Relaxed surfaces of Co3Ga (P63/mmc)

Miller indices refer to the conventional cell with roughly a = 5.1 Å, c = 4.1 Å. A slab's termination, or an adsorbate's site, needn't be the most stable one. Unless it was free, the lattice is the bulk crystal's, which may come from another functional.

A (10-10) slab with O added as an adsorbate (Co24Ga8O, net moment 35 μB), relaxed in RPBE with the first 16 atoms held:
33
Lattice="4.1752 5.1227 0 -4.1752 5.1227 0 0 0 21.414" pbc="T T F"
Ga 1.044 2.561 5.682
Ga 1.044 7.684 5.682
Co -3.131 5.123 5.999
Co 1.044 5.123 5.999
Co -1.044 1.281 6.438
Co -1.044 3.841 6.438
Co 3.131 3.841 6.438
Co -1.044 6.404 6.438
Co 1.044 1.325 7.997
Co 1.044 3.798 7.997
Co 1.044 6.447 7.997
Co 1.044 8.921 7.997
Co -1.044 5.123 8.61
Co 3.131 5.123 8.61
Ga -1.044 2.561 8.742
Ga -1.044 7.684 8.742
Ga -3.139 5.127 10.184
Ga 1.037 5.118 10.184
Co 1.045 2.561 10.293
Co 1.052 7.684 10.281
Co -1.049 3.874 10.913
Co 3.116 3.881 10.896
Co -1.059 6.365 10.896
Co 3.126 6.371 10.913
Co -3.117 3.84 12.455
Co 1.064 3.869 12.519
Co -3.112 6.376 12.519
Co 1.058 6.405 12.455
Co -0.951 7.684 12.913
Co -1.031 2.561 12.952
Ga -1.045 5.146 13.181
Ga 3.131 5.099 13.181
O 0.651 2.561 13.828

A (10-10) slab with O added as an adsorbate (Co24Ga8O, net moment 35.3 μB), relaxed in RPBE with the first 16 atoms held:
33
Lattice="4.1752 5.1227 0 -4.1752 5.1227 0 0 0 21.414" pbc="T T F"
Ga 1.044 2.561 5.682
Ga 1.044 7.684 5.682
Co -3.131 5.123 5.999
Co 1.044 5.123 5.999
Co -1.044 1.281 6.438
Co -1.044 3.841 6.438
Co 3.131 3.841 6.438
Co -1.044 6.404 6.438
Co 1.044 1.325 7.997
Co 1.044 3.798 7.997
Co 1.044 6.447 7.997
Co 1.044 8.921 7.997
Co -1.044 5.123 8.61
Co 3.131 5.123 8.61
Ga -1.044 2.561 8.742
Ga -1.044 7.684 8.742
Ga -3.131 5.12 10.17
Ga 1.044 5.126 10.171
Co 1.044 2.562 10.268
Co 1.044 7.684 10.28
Co -1.046 3.873 10.922
Co 3.134 3.873 10.922
Co -1.042 6.373 10.923
Co 3.13 6.373 10.923
Co 1.044 3.939 12.456
Co -3.131 6.308 12.452
Co 1.044 6.459 12.478
Co 1.044 8.91 12.476
Co -0.96 2.562 12.99
Co -1.127 7.685 12.99
Ga -1.045 5.124 13.192
Ga 3.132 5.124 13.192
O 1.044 2.56 13.752
